Relaxed structures from a DFT study of interstitial H in amorphous In-Ga-Zn oxide (In:Ga:Zn = 5:1:6)

They can include metastable forms and reference structures, such as a clean host or a free molecule. Learned potentials proposed many of the starting structures, and made any amorphous part.

A periodic cell (Ga6HIn30O90Zn36, charge +1), relaxed in r2SCAN:
163
Lattice="12.7285 0 0 0 12.7285 0 0 0 12.7285" pbc="T T T"
O 7.314 12.523 0.006
O 8.302 2.978 0.09
O 5.31 7.119 0.174
In 4.783 5.014 0.337
O 0.143 5.424 0.344
O 8.245 5.941 0.318
Ga 12.5 7.27 0.272
O 11.729 2.426 0.426
Zn 11.276 4.343 0.41
In 7.041 10.461 0.474
Zn 3.991 1.216 0.894
Zn 9.353 7.357 0.942
O 11.828 9.889 0.91
O 2.772 5.643 1.117
O 3.404 8.956 1.171
O 2.112 1.164 1.329
O 9.768 0.83 1.492
In 10.785 11.667 1.465
Zn 1.358 12.058 1.504
O 5.793 1.531 1.606
O 8.862 10.667 1.733
In 8.255 4.364 1.806
Zn 5.17 8.305 1.782
In 7.739 0.804 1.939
O 0.483 7.726 1.932
O 6.027 4.578 2.05
O 10.314 4.191 2.099
O 12.401 0.147 2.233
In 1.037 5.557 2.332
O 6.504 9.592 2.332
Zn 1.921 8.948 2.44
In 11.279 2.115 2.497
H 8.499 11.256 2.484
O 9.993 7.908 2.664
Zn 11.76 8.955 2.805
O 0.314 3.376 2.907
Zn 8.463 9.078 2.961
O 1.512 10.797 2.982
O 7.881 2.67 3.067
In 1.854 2.003 3.272
O 5.099 7.155 3.337
In 5.712 2.783 3.382
O 8.075 5.846 3.442
Ga 6.243 5.768 3.506
O 7.834 12.165 3.502
O 3.644 2.96 3.586
O 10.809 10.957 3.612
O 12.137 6.094 3.709
O 4.617 12.094 3.83
Zn 12.639 11.905 3.995
In 10.083 6.188 4.073
O 1.87 5.568 4.237
In 6.341 10.787 4.236
O 2.342 8.443 4.323
O 10.501 1.428 4.36
In 3.005 10.984 4.433
Zn 9.532 12.473 4.409
O 1.608 0.338 4.55
Zn 9.191 2.894 4.512
Ga 4.052 7.852 4.687
O 5.517 4.632 4.797
Zn 0.751 7.251 4.814
O 12.381 8.942 4.816
O 8.145 9.537 4.797
In 12.662 4.369 4.888
O 4.708 9.551 4.977
O 6.088 1.671 5.089
O 10.589 4.293 5.118
In 3.293 4.403 5.091
O 1.453 2.985 5.433
Zn 4.833 0.336 5.518
In 10.48 9.884 5.502
O 9.992 7.589 5.749
O 12.249 11.56 5.913
O 8.286 3.449 6.128
O 4.074 6.629 6.058
Ga 1.617 1.266 6.163
Zn 8.146 8.232 6.256
O 5.99 11.562 6.279
O 9.539 11.755 6.275
O 0.202 5.976 6.426
Ga 7.002 2.253 6.534
In 0.725 9.987 6.475
O 2.683 10.998 6.552
O 3.422 1.062 6.75
In 5.713 5.298 6.792
Zn 10.059 3.657 6.93
Zn 4.728 10.224 6.944
O 7.366 6.633 7.079
In 11.19 0.235 7.151
O 3.214 4.339 7.205
In 11.388 7.11 7.291
O 0.426 1.043 7.516
O 5.829 3.284 7.524
Zn 3.111 7.605 7.472
O 11.402 9.272 7.469
In 7.729 11.567 7.474
Zn 1.418 5.08 7.638
O 7.584 0.916 7.667
O 1.437 8.549 7.67
O 7.818 9.485 7.735
Zn 3.983 2.589 7.767
O 10.407 2.038 7.934
O 10.29 5.33 7.985
O 4.626 8.675 8.025
Zn 3.21 12.257 8.106
Zn 8.38 5.618 8.433
Zn 6.263 7.687 8.41
O 0.422 3.854 8.808
O 5.594 5.796 8.84
O 2.212 6.444 8.877
O 10.937 11.863 8.933
Ga 11.239 10.077 9.139
O 4.637 11.362 9.071
In 8.675 1.798 9.175
O 8.133 3.827 9.348
In 0.822 1.925 9.428
O 11.951 6.95 9.438
O 2.534 0.72 9.479
In 3.738 5.223 9.466
O 4.147 3.198 9.603
Zn 6.141 3.549 9.568
In 11.574 4.836 9.593
In 1.21 8.167 9.744
Zn 8.027 9.608 9.691
O 7.629 11.562 9.812
Zn 4.71 9.521 9.872
O 9.901 9.256 10.14
O 6.458 8.535 10.16
O 0.038 9.903 10.176
O 8.539 6.499 10.252
O 6.601 1.582 10.429
Zn 10.283 7.344 10.452
In 5.699 12.337 10.63
Zn 11.31 12.585 10.69
O 9.725 1.127 10.805
O 3.143 8.919 10.819
O 0.271 0.63 11.045
Zn 3.441 2.199 11.054
Zn 2.155 12.463 11.089
O 10.573 4.419 11.304
In 8.478 4.6 11.328
Zn 8.663 12.259 11.332
O 1.622 2.967 11.386
O 3.359 5.62 11.421
O 6.312 4.476 11.502
In 7.037 7.263 11.69
O 4.018 0.412 11.788
O 1.031 7.96 11.896
O 5.382 10.576 11.915
O 10.337 11.495 12.042
Zn 0.352 9.968 12.108
Zn 10.173 9.554 12.165
In 6.313 2.386 12.327
Zn 1.872 4.627 12.281
In 3.099 7.463 12.397
O 10.819 7.567 12.361
Zn 3.557 10.306 12.403
Zn 9.958 1.904 12.527
O 1.823 11.205 12.512
O 8.258 8.813 12.58
Zn 0.711 1.784 12.654
O 4.296 3.003 12.705

A periodic cell (Ga6HIn30O90Zn36, charge +1), relaxed in HSE06:
163
Lattice="12.7285 0 0 0 12.7285 0 0 0 12.7285" pbc="T T T"
O 7.326 12.509 0.034
O 8.293 2.989 0.082
O 5.322 7.11 0.17
In 4.792 5.018 0.336
O 8.24 5.937 0.318
Ga 12.504 7.268 0.271
O 11.716 2.41 0.415
Zn 11.28 4.329 0.397
O 0.142 5.424 0.36
In 7.039 10.466 0.482
Zn 3.985 1.232 0.883
Zn 9.355 7.354 0.936
O 11.818 9.893 0.901
O 2.773 5.648 1.12
O 3.406 8.937 1.17
O 2.105 1.163 1.339
O 9.757 0.819 1.487
In 10.775 11.663 1.46
Zn 1.358 12.053 1.511
O 5.799 1.543 1.598
O 8.867 10.663 1.741
In 8.257 4.36 1.802
Zn 5.177 8.295 1.786
In 7.735 0.803 1.947
O 0.478 7.734 1.928
O 10.302 4.154 2.078
O 6.025 4.583 2.053
O 12.386 0.121 2.225
In 1.037 5.574 2.327
O 6.493 9.611 2.321
In 11.274 2.102 2.477
Zn 1.935 8.939 2.459
H 8.502 11.256 2.475
O 9.978 7.896 2.671
Zn 11.741 8.949 2.801
O 0.305 3.357 2.9
Zn 8.471 9.096 2.979
O 1.54 10.796 2.998
O 7.867 2.672 3.053
In 1.849 2.011 3.269
In 5.711 2.785 3.374
O 5.143 7.171 3.359
Ga 6.255 5.759 3.513
O 8.088 5.814 3.452
O 7.83 12.165 3.498
O 3.646 2.941 3.589
O 10.811 10.931 3.625
O 12.131 6.091 3.698
O 4.636 12.113 3.838
Zn 12.637 11.895 3.995
In 10.084 6.194 4.088
O 1.855 5.526 4.223
In 6.337 10.788 4.23
O 10.488 1.427 4.32
O 2.34 8.384 4.314
In 3.014 11.043 4.432
Zn 9.533 12.463 4.411
O 1.604 0.352 4.542
Zn 9.195 2.901 4.49
Ga 4.059 7.859 4.683
O 5.501 4.644 4.801
Zn 0.748 7.234 4.814
O 12.392 8.94 4.835
O 8.11 9.536 4.801
In 12.664 4.366 4.861
O 4.676 9.577 4.95
O 6.087 1.706 5.096
O 10.604 4.301 5.11
In 3.288 4.386 5.07
O 1.439 2.984 5.423
Zn 4.864 0.35 5.527
In 10.512 9.889 5.525
O 9.993 7.594 5.753
O 12.264 11.543 5.926
O 8.313 3.428 6.124
O 4.085 6.658 6.063
Ga 1.619 1.274 6.156
Zn 8.143 8.24 6.269
O 5.999 11.559 6.278
O 9.556 11.75 6.282
O 0.194 5.973 6.424
Ga 7.011 2.271 6.539
In 0.742 9.97 6.47
O 2.677 11.007 6.532
O 3.422 1.072 6.747
In 5.682 5.317 6.793
Zn 10.081 3.645 6.917
Zn 4.714 10.227 6.921
O 7.351 6.63 7.091
In 11.213 0.209 7.171
O 3.214 4.348 7.165
In 11.381 7.095 7.287
O 0.431 1.049 7.511
O 5.843 3.308 7.522
Zn 3.126 7.613 7.489
O 11.408 9.249 7.476
In 7.734 11.577 7.464
Zn 1.414 5.07 7.639
O 7.584 0.923 7.671
Zn 3.991 2.616 7.747
O 1.465 8.581 7.702
O 7.842 9.512 7.735
O 10.413 2.011 7.916
O 10.289 5.319 7.984
O 4.639 8.696 8.025
Zn 3.211 12.278 8.108
Zn 8.376 5.604 8.435
Zn 6.253 7.681 8.428
O 0.409 3.848 8.823
O 5.562 5.809 8.829
O 2.213 6.437 8.877
O 10.969 11.84 8.936
Ga 11.247 10.053 9.143
O 4.617 11.378 9.093
In 8.696 1.803 9.156
In 0.824 1.924 9.424
O 8.134 3.81 9.36
O 11.939 6.936 9.428
O 2.527 0.74 9.478
In 3.737 5.236 9.487
O 4.136 3.221 9.589
Zn 6.138 3.525 9.574
In 11.566 4.837 9.588
In 1.211 8.157 9.749
Zn 8.023 9.624 9.686
O 7.614 11.573 9.812
Zn 4.707 9.528 9.871
O 9.899 9.252 10.143
O 6.464 8.536 10.17
O 0.033 9.869 10.187
O 8.528 6.491 10.26
O 6.573 1.574 10.455
Zn 10.277 7.343 10.462
In 5.686 12.34 10.636
Zn 11.301 12.584 10.691
O 9.712 1.13 10.792
O 3.15 8.902 10.83
O 0.268 0.639 11.027
Zn 3.446 2.215 11.045
Zn 2.156 12.478 11.094
O 10.564 4.438 11.291
In 8.469 4.602 11.329
Zn 8.648 12.272 11.332
O 1.626 2.971 11.391
O 3.363 5.626 11.432
O 6.311 4.468 11.501
In 7.047 7.276 11.697
O 4.007 0.425 11.785
O 1.04 7.938 11.893
O 5.386 10.598 11.926
O 10.327 11.504 12.044
Zn 0.369 9.959 12.114
Zn 10.169 9.561 12.163
In 6.311 2.398 12.335
Zn 1.879 4.628 12.291
In 3.104 7.457 12.402
O 10.825 7.565 12.367
Zn 3.56 10.29 12.409
Zn 9.935 1.896 12.528
O 1.829 11.205 12.514
Zn 0.704 1.788 12.643
O 8.251 8.819 12.589
O 4.303 3.018 12.704

A periodic cell (Ga6HIn30O90Zn36, net moment 1 μB), relaxed in r2SCAN:
163
Lattice="12.7285 0 0 0 12.7285 0 0 0 12.7285" pbc="T T T"
O 8.243 2.968 0.04
O 7.321 12.649 0.004
O 5.23 7.118 0.237
In 4.825 4.989 0.325
O 0.086 5.442 0.35
Ga 12.454 7.299 0.301
O 11.723 2.355 0.43
Zn 11.275 4.285 0.432
O 8.366 5.848 0.384
In 7.027 10.447 0.449
Zn 3.98 1.197 0.936
O 2.752 5.569 1.141
Zn 9.219 7.408 1.058
O 12.136 10.082 1.118
O 3.362 8.979 1.181
O 2.1 1.127 1.338
O 9.024 10.483 1.314
O 9.744 0.816 1.523
In 10.776 11.674 1.468
Zn 1.274 11.988 1.495
O 5.763 1.395 1.728
In 8.267 4.304 1.824
Zn 5.181 8.358 1.782
O 0.5 7.699 1.949
In 7.739 0.657 2.079
O 10.32 4.059 2.109
O 6.035 4.57 2.07
O 12.379 0.149 2.333
In 1.013 5.549 2.342
O 6.287 9.835 2.262
In 11.268 2.088 2.528
Zn 1.898 8.979 2.457
O 10.03 7.968 2.715
Zn 11.813 8.955 2.823
O 0.309 3.368 2.915
Zn 8.875 9.632 3.032
O 1.504 10.819 3.049
O 7.874 2.614 3.078
In 1.845 1.995 3.274
In 5.702 2.781 3.383
O 5.165 7.207 3.356
Ga 6.269 5.782 3.503
O 8.105 5.773 3.478
O 3.627 2.972 3.579
O 10.642 10.856 3.63
O 7.826 12.117 3.645
O 12.116 6.098 3.726
O 4.598 12.145 3.866
Zn 12.659 11.914 4.032
In 10.068 6.265 4.112
O 1.844 5.556 4.25
In 6.301 10.761 4.206
O 2.332 8.408 4.314
O 10.49 1.415 4.417
Zn 9.189 2.914 4.516
In 3.006 11.031 4.458
Zn 9.526 12.459 4.454
O 1.617 0.363 4.588
Ga 4.051 7.859 4.676
O 5.508 4.652 4.791
Zn 0.755 7.245 4.831
O 8.099 9.526 4.783
In 12.643 4.377 4.898
O 12.401 8.952 4.857
O 4.659 9.572 4.996
O 6.05 1.73 5.127
O 10.578 4.311 5.134
In 3.29 4.412 5.093
Zn 4.85 0.353 5.548
O 1.438 3.01 5.456
In 10.515 9.873 5.591
O 10.01 7.627 5.811
O 12.231 11.558 5.902
O 4.061 6.633 6.046
O 8.285 3.48 6.133
Ga 1.63 1.306 6.186
Zn 8.126 8.239 6.222
O 5.966 11.56 6.284
O 9.562 11.732 6.321
Ga 7.001 2.293 6.55
O 0.201 5.989 6.45
In 0.731 9.993 6.502
O 2.651 11.024 6.574
O 3.429 1.099 6.778
In 5.72 5.312 6.781
Zn 10.055 3.656 6.946
Zn 4.702 10.244 6.967
O 7.391 6.629 7.063
In 11.194 0.258 7.163
O 3.214 4.343 7.208
In 11.405 7.121 7.351
In 7.724 11.566 7.415
O 0.44 1.049 7.54
Zn 3.098 7.597 7.465
O 11.428 9.286 7.533
O 7.598 0.925 7.628
O 5.85 3.321 7.563
Zn 1.424 5.076 7.646
O 1.441 8.562 7.706
O 7.8 9.476 7.747
Zn 4.014 2.62 7.8
O 10.388 2.039 7.964
O 10.313 5.325 7.994
O 4.606 8.676 8.015
Zn 3.163 12.278 8.097
Zn 6.278 7.732 8.352
Zn 8.404 5.638 8.45
O 5.571 5.861 8.796
O 0.433 3.878 8.853
O 2.199 6.449 8.884
O 10.974 11.879 8.936
O 4.582 11.332 9.033
In 8.63 1.778 9.195
Ga 11.239 10.094 9.208
In 0.87 1.958 9.443
O 8.134 3.825 9.375
O 2.582 0.757 9.494
In 3.753 5.281 9.492
O 11.939 6.965 9.501
O 4.173 3.259 9.632
Zn 6.152 3.632 9.639
In 11.565 4.855 9.626
Zn 7.986 9.629 9.701
O 7.608 11.658 9.695
In 1.224 8.174 9.785
Zn 4.696 9.483 9.881
O 6.444 8.511 10.135
O 8.608 6.489 10.246
O 9.87 9.289 10.17
O 0.056 9.912 10.205
O 6.568 1.608 10.375
In 5.659 12.337 10.525
Zn 10.282 7.405 10.554
Zn 11.344 12.642 10.67
O 9.665 1.073 10.833
O 3.143 8.877 10.842
O 0.307 0.665 11.028
Zn 3.514 2.249 11.095
Zn 2.195 12.496 11.101
O 10.592 4.34 11.32
O 1.684 2.965 11.44
In 8.502 4.603 11.351
O 6.328 4.902 11.411
O 3.333 5.611 11.446
H 8.135 10.482 11.407
Zn 8.71 12.161 11.354
In 6.895 7.075 11.602
O 4.073 0.45 11.793
O 5.373 10.623 11.847
O 1.01 7.948 11.924
O 10.496 11.491 12.008
Zn 0.306 10.007 12.128
Zn 1.831 4.649 12.302
Zn 9.886 9.603 12.29
In 6.411 2.001 12.415
Zn 3.565 10.293 12.403
In 3.068 7.442 12.463
O 10.774 7.736 12.466
O 1.85 11.232 12.491
Zn 9.919 1.875 12.556
O 8.018 8.562 12.619
Zn 0.725 1.777 12.666
O 4.53 2.959 12.687

A periodic cell (Ga6HIn30O90Zn36, net moment 1 μB), relaxed in HSE06:
163
Lattice="12.7285 0 0 0 12.7285 0 0 0 12.7285" pbc="T T T"
O 8.244 3.013 0.043
O 5.249 7.131 0.217
O 7.309 12.65 0.153
In 4.858 5.009 0.314
Ga 12.474 7.302 0.301
O 11.724 2.38 0.425
Zn 11.288 4.313 0.435
O 0.11 5.451 0.361
O 8.334 5.909 0.39
In 7.037 10.48 0.519
Zn 3.989 1.24 0.988
Zn 9.211 7.473 1.036
O 2.777 5.59 1.132
O 12.069 10.042 1.076
O 3.356 8.957 1.16
O 2.098 1.163 1.366
O 9.01 10.506 1.36
O 9.743 0.824 1.516
In 10.775 11.673 1.457
Zn 1.308 12.02 1.508
O 5.774 1.441 1.77
In 8.275 4.344 1.826
Zn 5.152 8.334 1.787
O 0.506 7.703 1.946
O 10.311 4.063 2.094
O 6.046 4.59 2.071
In 7.754 0.697 2.156
O 6.214 9.842 2.249
O 12.367 0.125 2.312
In 1.04 5.568 2.336
In 11.277 2.094 2.504
Zn 1.916 8.966 2.461
O 10.013 7.974 2.724
Zn 11.803 8.948 2.8
O 0.311 3.373 2.908
O 1.516 10.814 3.043
O 7.88 2.659 3.087
Zn 8.902 9.647 3.089
In 1.851 2.031 3.29
In 5.725 2.809 3.42
O 5.178 7.204 3.366
Ga 6.284 5.789 3.505
O 8.117 5.775 3.502
O 3.649 2.952 3.641
O 10.657 10.825 3.642
O 12.118 6.097 3.709
O 7.827 12.138 3.698
O 4.58 12.158 3.823
Zn 12.688 11.921 4.027
In 10.08 6.284 4.108
In 6.258 10.764 4.149
O 1.844 5.525 4.239
O 2.333 8.357 4.299
O 10.509 1.437 4.368
In 3.006 11.055 4.435
Zn 9.598 12.458 4.393
Zn 9.204 2.927 4.519
O 1.619 0.387 4.576
Ga 4.049 7.842 4.673
O 5.525 4.651 4.79
Zn 0.753 7.225 4.823
O 7.988 9.534 4.771
In 12.634 4.378 4.867
O 12.436 8.949 4.862
O 4.618 9.575 4.95
O 6.098 1.708 5.14
O 10.577 4.337 5.137
In 3.287 4.416 5.107
Zn 4.818 0.386 5.492
O 1.416 3.021 5.46
In 10.609 9.867 5.609
O 10.016 7.652 5.808
O 12.285 11.539 5.911
O 4.084 6.615 6.043
Ga 1.63 1.322 6.178
O 8.33 3.362 6.193
Zn 8.113 8.228 6.189
O 5.917 11.561 6.226
O 9.649 11.741 6.259
O 0.194 5.988 6.44
In 0.784 9.968 6.488
O 2.678 11.025 6.545
Ga 7.027 2.2 6.6
O 3.426 1.099 6.766
In 5.745 5.256 6.771
Zn 10.107 3.643 6.945
Zn 4.668 10.223 6.904
O 7.373 6.629 7.094
In 7.76 11.537 7.105
In 11.246 0.23 7.185
O 3.214 4.319 7.209
In 11.405 7.103 7.348
O 0.461 1.044 7.542
Zn 3.112 7.567 7.463
O 11.471 9.262 7.542
O 5.883 3.273 7.57
Zn 1.402 5.047 7.634
O 7.593 0.804 7.723
O 1.505 8.6 7.735
O 7.919 9.569 7.659
Zn 4.037 2.606 7.802
O 10.41 2.005 7.954
O 10.332 5.311 8.006
O 4.619 8.679 7.989
Zn 3.16 12.276 8.082
Zn 6.185 7.616 8.385
Zn 8.437 5.634 8.461
O 5.522 5.774 8.779
O 0.439 3.854 8.866
O 2.193 6.434 8.87
O 10.982 11.857 8.94
O 4.601 11.357 9.046
In 8.68 1.813 9.178
Ga 11.296 10.082 9.21
In 0.885 1.94 9.444
O 8.133 3.82 9.406
O 2.576 0.723 9.5
In 3.695 5.223 9.478
O 11.963 6.948 9.488
Zn 8.145 9.373 9.54
O 4.198 3.229 9.644
In 11.591 4.849 9.636
Zn 6.152 3.702 9.656
In 1.242 8.17 9.781
Zn 4.699 9.493 9.835
O 6.468 8.497 10.09
O 8.62 6.523 10.242
O 9.942 9.274 10.189
O 0.1 9.912 10.212
O 7.528 11.264 10.273
O 6.581 1.523 10.449
Zn 10.337 7.379 10.578
In 5.479 12.445 10.557
Zn 11.311 12.639 10.676
O 9.656 1.103 10.833
O 3.176 8.875 10.84
H 6.918 10.679 10.766
O 0.282 0.678 11.028
Zn 3.506 2.292 11.143
Zn 2.135 12.495 11.117
O 10.584 4.397 11.324
O 1.684 2.98 11.447
In 8.504 4.648 11.367
O 6.35 4.946 11.405
O 3.353 5.607 11.434
In 6.923 7.127 11.624
Zn 8.694 12.283 11.555
O 3.979 0.477 11.854
O 1.031 7.932 11.913
O 5.411 10.672 11.854
O 10.443 11.507 12.022
Zn 0.351 9.987 12.144
Zn 1.842 4.671 12.304
Zn 9.916 9.617 12.283
In 3.087 7.433 12.441
Zn 3.588 10.276 12.402
In 6.439 2.013 12.469
O 10.789 7.717 12.479
O 8.04 8.693 12.529
O 1.865 11.22 12.516
Zn 9.919 1.929 12.564
Zn 0.724 1.799 12.667
O 4.573 2.98 12.694

A periodic cell (Ga6HIn30O90Zn36, charge -1), relaxed in r2SCAN:
163
Lattice="12.7285 0 0 0 12.7285 0 0 0 12.7285" pbc="T T T"
O 8.263 2.927 0.047
O 7.267 12.696 0.063
O 5.236 7.104 0.24
Ga 12.496 7.256 0.225
In 4.82 4.964 0.32
O 0.025 5.371 0.437
O 8.522 5.787 0.405
In 7.027 10.433 0.39
O 11.703 2.303 0.465
Zn 11.228 4.229 0.463
Zn 3.998 1.137 0.897
Zn 9.275 7.429 1.028
O 2.762 5.527 1.113
O 3.336 8.986 1.141
O 2.1 1.107 1.261
O 12.358 10.134 1.335
O 9.049 10.481 1.302
Zn 1.236 11.946 1.493
O 9.742 0.756 1.581
In 10.818 11.625 1.563
Zn 5.174 8.386 1.748
O 5.714 1.389 1.78
In 8.274 4.275 1.831
O 0.558 7.676 1.863
In 7.71 0.642 2.105
O 6.04 4.561 2.066
O 10.318 3.986 2.174
O 6.231 9.9 2.215
In 1.038 5.556 2.333
O 12.396 0.168 2.39
Zn 1.818 9.091 2.359
In 11.278 2.052 2.576
O 10.068 7.961 2.714
Zn 11.855 8.878 2.835
O 0.329 3.371 2.998
Zn 8.903 9.621 3.018
In 1.874 1.99 3.144
O 7.848 2.602 3.091
O 1.568 10.913 3.118
O 5.181 7.202 3.309
In 5.669 2.794 3.394
Ga 6.284 5.781 3.491
O 8.115 5.767 3.472
O 3.581 3.007 3.634
O 12.128 6.135 3.711
O 10.561 10.85 3.67
O 7.795 12.159 3.71
O 4.555 12.061 3.884
In 10.069 6.275 4.105
Zn 0.048 12.004 4.1
O 1.902 5.671 4.216
O 2.419 8.517 4.248
In 6.315 10.749 4.206
O 10.482 1.418 4.475
Zn 9.196 2.932 4.496
In 3.101 10.766 4.48
Zn 9.519 12.458 4.48
O 1.482 0.617 4.617
Ga 4.093 7.827 4.65
O 8.054 9.484 4.729
O 5.513 4.67 4.788
Zn 0.808 7.284 4.825
In 12.619 4.436 4.903
O 12.449 8.954 4.853
O 5.966 1.744 5.144
O 10.562 4.347 5.144
In 3.284 4.483 5.116
O 4.784 9.479 5.087
Zn 4.77 0.339 5.516
In 10.537 9.875 5.589
O 1.412 3.303 5.783
O 10.013 7.652 5.798
O 12.22 11.558 5.903
O 4.049 6.628 6.029
O 8.277 3.482 6.103
Ga 1.593 1.499 6.21
Zn 8.102 8.227 6.188
O 5.933 11.589 6.287
O 9.559 11.705 6.347
O 0.229 6.042 6.436
Ga 7.005 2.278 6.517
In 0.724 10.013 6.533
O 2.636 11.019 6.542
O 3.387 1.149 6.763
In 5.718 5.283 6.804
Zn 10.03 3.644 6.949
O 7.395 6.606 7.054
Zn 4.761 10.245 7.059
In 11.179 0.262 7.165
O 3.375 4.387 7.242
In 11.403 7.116 7.334
In 7.696 11.565 7.395
O 0.411 1.075 7.533
Zn 3.093 7.596 7.459
O 11.444 9.287 7.525
O 7.657 0.935 7.572
O 5.91 3.301 7.592
Zn 1.452 4.986 7.563
O 1.465 8.598 7.733
O 7.728 9.447 7.696
Zn 4.076 2.603 7.808
O 10.386 2.043 7.998
O 10.31 5.315 7.978
Zn 3.074 12.293 8.035
O 4.607 8.638 8.052
Zn 6.303 7.725 8.358
Zn 8.41 5.643 8.463
O 0.438 3.899 8.842
O 5.622 5.831 8.836
O 2.194 6.412 8.82
O 11.025 11.865 8.94
O 4.47 11.301 8.984
In 8.61 1.773 9.194
Ga 11.249 10.073 9.21
In 0.842 1.977 9.429
O 8.16 3.82 9.397
In 3.751 5.267 9.449
O 2.55 0.765 9.459
O 11.897 6.978 9.464
O 4.211 3.243 9.642
In 11.571 4.878 9.617
O 7.473 11.638 9.575
Zn 6.173 3.682 9.665
Zn 7.948 9.658 9.663
In 1.227 8.128 9.792
Zn 4.686 9.453 9.915
O 9.829 9.312 10.131
O 6.45 8.498 10.155
O 8.639 6.474 10.263
O 0.021 9.804 10.262
O 6.593 1.57 10.37
In 5.567 12.337 10.431
Zn 10.284 7.447 10.561
Zn 11.298 12.639 10.684
O 9.613 0.977 10.864
O 3.104 8.872 10.857
O 0.273 0.699 10.997
Zn 3.485 2.295 11.109
Zn 2.167 12.518 11.071
O 10.638 4.279 11.307
Zn 8.475 12.209 11.253
O 1.661 3.011 11.422
In 8.556 4.581 11.37
O 3.416 5.556 11.426
O 6.388 4.888 11.46
In 6.914 7.055 11.61
H 8.29 10.62 11.567
O 4.04 0.459 11.742
O 1.097 7.365 11.74
O 5.331 10.636 11.794
Zn 12.72 10.345 12.123
O 10.954 11.362 12.113
Zn 1.769 4.752 12.224
Zn 9.774 9.698 12.21
In 6.416 1.98 12.417
In 3.101 7.404 12.445
O 10.84 7.834 12.444
Zn 3.5 10.295 12.358
O 1.786 11.258 12.449
Zn 0.702 1.802 12.619
Zn 9.902 1.778 12.607
O 4.55 2.93 12.684
O 7.994 8.502 12.681

A periodic cell (Ga6HIn30O90Zn36, charge -1), relaxed in HSE06:
163
Lattice="12.7285 0 0 0 12.7285 0 0 0 12.7285" pbc="T T T"
O 8.251 2.929 0.039
O 7.262 12.695 0.098
O 5.239 7.099 0.233
Ga 12.511 7.229 0.207
In 4.837 4.967 0.308
O 8.564 5.764 0.419
In 7.034 10.434 0.388
O 11.687 2.288 0.462
Zn 11.219 4.214 0.472
O 0.018 5.355 0.463
Zn 3.997 1.154 0.882
Zn 9.288 7.429 1.014
O 2.767 5.531 1.099
O 3.326 8.965 1.126
O 2.096 1.128 1.272
O 9.055 10.458 1.308
O 12.355 10.132 1.364
Zn 1.241 11.962 1.51
O 9.729 0.731 1.584
In 10.809 11.606 1.581
Zn 5.169 8.382 1.743
O 5.707 1.402 1.785
In 8.274 4.267 1.832
O 0.567 7.673 1.839
In 7.701 0.648 2.124
O 6.04 4.57 2.064
O 10.301 3.935 2.18
O 6.189 9.93 2.182
In 1.05 5.57 2.323
O 12.379 0.147 2.395
Zn 1.819 9.097 2.354
In 11.276 2.026 2.565
O 10.064 7.943 2.72
Zn 11.847 8.849 2.826
O 0.325 3.371 2.998
Zn 8.91 9.605 3.039
In 1.879 2.021 3.137
O 7.828 2.606 3.082
O 1.59 10.924 3.131
O 5.207 7.212 3.315
In 5.664 2.804 3.39
Ga 6.296 5.782 3.488
O 8.127 5.751 3.478
O 3.579 3.02 3.645
O 12.125 6.148 3.7
O 10.53 10.826 3.698
O 7.778 12.166 3.719
O 4.553 12.047 3.897
In 10.07 6.284 4.117
Zn 0.08 12.023 4.116
O 1.896 5.658 4.202
O 2.433 8.508 4.231
In 6.304 10.744 4.189
O 10.467 1.415 4.443
Zn 9.21 2.945 4.466
In 3.113 10.75 4.483
Zn 9.509 12.448 4.495
O 1.455 0.681 4.614
Ga 4.105 7.829 4.644
O 7.97 9.447 4.691
O 5.509 4.691 4.786
Zn 0.811 7.281 4.819
In 12.618 4.451 4.876
O 12.474 8.964 4.867
O 5.95 1.773 5.148
O 10.577 4.366 5.143
In 3.285 4.498 5.11
O 4.775 9.482 5.089
Zn 4.785 0.341 5.515
In 10.591 9.888 5.611
O 1.389 3.345 5.815
O 10.017 7.675 5.8
O 12.234 11.55 5.918
O 4.045 6.638 6.022
O 8.303 3.452 6.089
Ga 1.587 1.536 6.212
Zn 8.096 8.244 6.186
O 5.94 11.588 6.288
O 0.222 6.057 6.428
O 9.569 11.692 6.368
Ga 7.014 2.282 6.51
In 0.742 10.005 6.544
O 2.623 11.028 6.522
O 3.378 1.165 6.758
In 5.705 5.296 6.798
Zn 10.044 3.622 6.938
O 7.385 6.604 7.065
Zn 4.766 10.248 7.06
In 11.193 0.238 7.197
O 3.387 4.391 7.218
In 11.395 7.104 7.328
In 7.693 11.57 7.394
O 0.405 1.095 7.529
Zn 1.433 4.954 7.543
Zn 3.098 7.598 7.469
O 11.464 9.269 7.538
O 7.642 0.937 7.579
O 5.935 3.326 7.577
O 7.731 9.459 7.69
Zn 4.106 2.619 7.787
O 1.496 8.635 7.774
O 10.369 2.009 7.992
O 10.314 5.299 7.973
Zn 3.067 12.31 8.025
O 4.613 8.642 8.055
Zn 6.297 7.719 8.363
Zn 8.421 5.638 8.465
O 5.593 5.821 8.828
O 2.184 6.396 8.802
O 0.427 3.891 8.861
O 4.45 11.306 8.986
O 11.087 11.839 8.955
In 8.598 1.775 9.191
Ga 11.27 10.048 9.227
In 0.84 1.974 9.426
O 8.16 3.811 9.418
In 3.728 5.261 9.44
O 11.88 6.965 9.449
O 2.537 0.774 9.455
O 4.233 3.255 9.627
In 11.564 4.878 9.612
O 7.453 11.625 9.565
Zn 6.175 3.761 9.651
Zn 7.945 9.657 9.655
In 1.229 8.105 9.799
Zn 4.675 9.45 9.914
O 9.83 9.318 10.135
O 6.448 8.492 10.154
O 8.64 6.471 10.266
O 0.015 9.75 10.3
O 6.602 1.514 10.395
In 5.545 12.328 10.425
Zn 10.282 7.453 10.568
Zn 11.289 12.636 10.7
O 9.601 0.97 10.854
O 3.097 8.854 10.867
O 0.267 0.716 10.991
Zn 3.501 2.314 11.097
Zn 2.161 12.539 11.081
Zn 8.412 12.241 11.238
O 10.64 4.301 11.303
O 1.674 3.021 11.422
In 8.564 4.59 11.379
O 3.442 5.551 11.417
O 6.41 4.926 11.462
In 6.915 7.067 11.605
H 8.278 10.632 11.575
O 4.03 0.471 11.735
O 1.113 7.266 11.714
O 5.329 10.646 11.789
Zn -0.001 10.358 12.148
O 10.974 11.361 12.135
Zn 1.768 4.776 12.208
Zn 9.775 9.716 12.209
In 6.425 1.962 12.42
In 3.111 7.388 12.44
O 10.862 7.831 12.444
Zn 3.497 10.283 12.362
O 1.79 11.269 12.461
Zn 0.693 1.827 12.608
Zn 9.877 1.757 12.617
O 4.585 2.939 12.667
O 7.989 8.494 12.679
